Relaxed structures: Fm-3m BaS(100) on P42/mnm TiO2(100)

2 cells of BaS(100) on 3 of TiO2(100), with [011] along [010]; the film is strained by +1.6% and −1.8% in the plane and +0.3% along its normal. The learned potential PET-MAD placed the film on the substrate, for up to three pairs of terminations. DFT then relaxed up to 6 Å on each side of the interface, with the rest of the substrate held and the rest of the film rigid, and the same atoms of each slab alone.

The interface (12 Ba, 48 O, 12 S and 24 Ti atoms), relaxed in r2SCAN+rVV10:
96
Lattice="0 4.5875 0 -8.8722 0 0 0 0 50.4" pbc="T T F"
O -5.917 1.715 6.951
O -2.959 1.715 6.951
O -0.002 1.715 6.951
Ti -7.397 2.211 7.926
Ti -4.44 2.211 7.926
Ti -1.482 2.211 7.926
O -8.87 3.413 8.708
O -5.912 3.413 8.708
O -2.955 3.413 8.708
O -7.392 1.005 9.294
O -4.435 1.005 9.294
O -1.478 1.005 9.294
Ti -5.925 4.555 10.168
Ti -2.967 4.555 10.168
Ti -0.01 4.555 10.168
O -7.394 3.74 11.062
O -4.437 3.74 11.062
O -1.479 3.74 11.062
O -5.914 1.45 11.576
O -2.957 1.45 11.576
O 0.001 1.45 11.576
Ti -7.394 2.294 12.481
Ti -4.436 2.294 12.481
Ti -1.479 2.294 12.481
O -5.915 3.192 13.379
O -2.957 3.192 13.379
O 0 3.192 13.379
O -7.394 0.898 13.877
O -4.436 0.898 13.877
O -1.479 0.898 13.877
Ti -5.915 0 14.775
Ti -2.957 0 14.775
Ti 0 0 14.775
O -7.394 3.689 15.673
O -4.436 3.689 15.673
O -1.479 3.689 15.673
O -5.915 1.396 16.171
O -2.957 1.396 16.171
O 0 1.396 16.171
Ti -7.394 2.294 17.068
Ti -4.436 2.294 17.068
Ti -1.479 2.294 17.068
O -5.915 3.192 17.966
O -2.957 3.192 17.966
O 0 3.192 17.966
O -7.394 0.898 18.464
O -4.436 0.898 18.464
O -1.479 0.898 18.464
Ti -5.915 0 19.362
Ti -2.957 0 19.362
Ti 0 0 19.362
O -7.393 3.735 20.268
O -4.439 3.72 20.26
O -1.476 3.72 20.26
O -8.861 1.437 20.803
O -5.925 1.438 20.804
O -2.958 1.413 20.798
Ti -1.462 2.273 21.649
Ti -7.392 2.288 21.738
Ti -4.452 2.274 21.652
O -2.957 3.311 22.48
O -5.909 3.329 22.562
O -0.007 3.328 22.559
O -4.449 1.12 23.15
O -1.467 1.12 23.148
O -7.394 1.118 23.182
Ti -2.957 4.533 23.812
Ti -5.883 4.526 23.973
Ti -0.034 4.526 23.966
O -4.375 3.91 24.84
O -1.538 3.911 24.839
O -7.396 3.941 24.888
Ba -2.981 3.458 27.328
S -5.225 1.191 27.42
S -0.741 1.192 27.431
Ba -7.42 3.446 27.513
Ba -5.19 1.178 30.603
Ba -0.778 1.178 30.606
S -2.985 3.473 30.581
S -7.419 3.475 30.659
S -5.202 1.181 33.813
S -0.766 1.181 33.813
Ba -7.42 3.475 33.813
Ba -2.984 3.475 33.813
Ba -5.202 1.181 37.016
Ba -0.766 1.181 37.016
S -7.42 3.475 37.016
S -2.984 3.475 37.016
S -5.201 1.187 40.233
S -0.765 1.187 40.233
Ba -7.416 3.479 40.225
Ba -2.98 3.479 40.225
Ba -5.198 1.181 43.364
Ba -0.762 1.181 43.364
S -7.418 3.477 43.358
S -2.982 3.477 43.358

The strained slab of Fm-3m BaS(100) alone (12 Ba and 12 S atoms), relaxed in r2SCAN+rVV10:
24
Lattice="0 4.5875 0 -8.8722 0 0 0 0 30.24" pbc="T T F"
S -5.197 1.187 7.177
S -0.76 1.192 7.175
Ba -7.419 3.48 7.169
Ba -2.983 3.482 7.168
Ba -5.207 1.19 10.308
Ba -0.771 1.19 10.308
S -7.425 3.486 10.303
S -2.988 3.487 10.302
S -5.206 1.189 13.521
S -0.77 1.189 13.521
Ba -7.424 3.482 13.521
Ba -2.988 3.482 13.521
Ba -5.206 1.189 16.724
Ba -0.77 1.189 16.724
S -7.424 3.482 16.724
S -2.988 3.482 16.724
S -5.204 1.194 19.941
S -0.768 1.194 19.941
Ba -7.42 3.486 19.933
Ba -2.983 3.486 19.933
Ba -5.202 1.189 23.072
Ba -0.766 1.189 23.072
S -7.421 3.485 23.066
S -2.985 3.485 23.066
